Relaxed structures: Fm-3m Au(111) on Fm-3m SrO(100)

9 cells of Au(111) on 5 of SrO(100), with [1-21] along [001]; the film is strained by +2.2% and −1.6% in the plane and −0.4% along its normal. The learned potential PET-MAD placed the film on the substrate, for up to three pairs of terminations. DFT then relaxed up to 6 Å on each side of the interface, with the rest of the substrate held and the rest of the film rigid, and the same atoms of each slab alone.

The interface (Au45O35Sr35), relaxed in r2SCAN+rVV10:
115
Lattice="3.6408 3.6408 0 -10.9224 7.2816 0 0 0 43.2" pbc="T T F"
Sr 0 0 7.597
Sr -3.641 3.641 7.597
Sr 0 3.641 7.597
Sr -7.282 7.282 7.597
Sr -3.641 7.282 7.597
O -1.821 1.816 7.668
O -5.462 5.457 7.668
O -1.822 5.457 7.668
O -9.103 9.098 7.668
O -5.462 9.098 7.668
O -0.001 0.001 10.148
Sr -1.82 1.822 10.147
Sr 1.821 1.822 10.147
O -3.642 3.642 10.148
O -0.001 3.642 10.148
Sr -5.461 5.463 10.147
Sr -1.82 5.463 10.147
O -7.283 7.283 10.148
O -3.642 7.283 10.148
Sr -5.461 9.104 10.147
Sr 0 0 12.728
O -1.82 1.82 12.728
O 1.82 1.82 12.728
Sr -3.641 3.641 12.728
Sr 0 3.641 12.728
O -5.461 5.461 12.728
O -1.82 5.461 12.728
Sr -7.282 7.282 12.728
Sr -3.641 7.282 12.728
O -5.461 9.102 12.728
O 0 0 15.303
Sr -1.82 1.82 15.303
Sr 1.82 1.82 15.303
O -3.641 3.641 15.303
O 0 3.641 15.303
Sr -5.461 5.461 15.303
Sr -1.82 5.461 15.303
O -7.282 7.282 15.303
O -3.641 7.282 15.303
Sr -5.461 9.102 15.303
Sr 0 0 17.877
O -1.82 1.82 17.877
O 1.82 1.82 17.877
Sr -3.641 3.641 17.877
Sr 0 3.641 17.877
O -5.461 5.461 17.877
O -1.82 5.461 17.877
Sr -7.282 7.282 17.877
Sr -3.641 7.282 17.877
O -5.461 9.102 17.877
Sr 1.827 1.826 20.445
Sr -5.454 5.468 20.45
Sr -1.814 5.467 20.448
O 0.006 0.007 20.471
Sr -1.813 1.828 20.46
O -3.627 3.641 20.465
O 0.006 3.65 20.46
O -7.271 7.286 20.459
O -3.639 7.294 20.463
Sr -5.453 9.108 20.459
O 1.837 1.839 22.88
O -5.459 5.495 22.914
O -1.786 5.463 22.906
O -1.808 1.851 22.997
Sr -3.639 3.659 23.035
Sr 0.015 3.651 23.023
Sr -10.912 7.288 23.045
Sr -7.271 7.296 23.024
Sr -3.622 7.282 23.033
O -5.428 9.111 22.985
Au -1.87 2.097 25.71
Au -5.13 8.997 25.73
Au -1.084 4.964 25.895
Au -5.899 6.144 25.878
Au 0.981 2.93 26.021
Au -7.936 8.204 26.035
Au -3.874 4.153 26.117
Au -3.069 6.991 26.11
Au -10.746 7.399 26.141
Au -3.515 2.47 28.328
Au -0.74 3.3 28.278
Au -7.589 6.511 28.286
Au -4.781 7.38 28.315
Au 2.128 4.163 28.361
Au -5.53 4.572 28.397
Au -2.682 5.362 28.403
Au -9.562 8.614 28.411
Au -6.733 9.38 28.374
Au -0.306 1.702 30.691
Au -2.328 3.724 30.691
Au 0.503 4.534 30.691
Au -7.183 4.938 30.691
Au -4.351 5.747 30.691
Au -1.519 6.556 30.691
Au -9.205 6.961 30.691
Au -6.374 7.77 30.691
Au -8.396 9.793 30.691
Au -1.93 2.096 33.05
Au 0.902 2.905 33.05
Au -3.953 4.119 33.05
Au -1.121 4.928 33.05
Au -5.975 6.142 33.05
Au -3.144 6.951 33.05
Au -10.83 7.355 33.05
Au -7.998 8.164 33.05
Au -5.166 8.973 33.05
Au -3.553 2.498 35.465
Au -0.721 3.307 35.465
Au 2.111 4.116 35.465
Au -5.575 4.52 35.465
Au -2.744 5.33 35.465
Au -7.598 6.543 35.465
Au -4.766 7.352 35.465
Au -9.621 8.566 35.465
Au -6.789 9.375 35.465

The strained slab of Fm-3m Au(111) alone (Au45), relaxed in r2SCAN+rVV10:
45
Lattice="3.6408 3.6408 0 -10.9224 7.2816 0 0 0 23.04" pbc="T T F"
Au -1.845 2.123 6.832
Au 0.988 2.933 6.832
Au -3.869 4.145 6.832
Au -1.037 4.954 6.832
Au -5.889 6.17 6.832
Au -3.058 6.978 6.832
Au -10.743 7.383 6.832
Au -7.911 8.193 6.832
Au -5.079 9.002 6.832
Au -3.488 2.528 9.196
Au -0.656 3.338 9.196
Au 2.176 4.147 9.196
Au -5.511 4.551 9.196
Au -2.679 5.36 9.195
Au -7.533 6.574 9.196
Au -4.701 7.383 9.196
Au -9.555 8.597 9.196
Au -6.723 9.406 9.196
Au -0.273 1.718 11.526
Au -2.296 3.741 11.526
Au 0.536 4.55 11.526
Au -7.15 4.954 11.526
Au -4.318 5.763 11.526
Au -1.487 6.572 11.526
Au -9.173 6.977 11.526
Au -6.341 7.786 11.526
Au -8.364 9.809 11.526
Au -1.898 2.113 13.885
Au 0.934 2.922 13.885
Au -3.92 4.135 13.885
Au -1.089 4.944 13.885
Au -5.943 6.158 13.885
Au -3.111 6.967 13.885
Au -10.797 7.372 13.885
Au -7.966 8.181 13.885
Au -5.134 8.99 13.885
Au -3.52 2.514 16.3
Au -0.689 3.323 16.3
Au 2.143 4.132 16.3
Au -5.543 4.537 16.3
Au -2.711 5.346 16.3
Au -7.566 6.559 16.3
Au -4.734 7.368 16.3
Au -9.588 8.582 16.3
Au -6.757 9.391 16.3
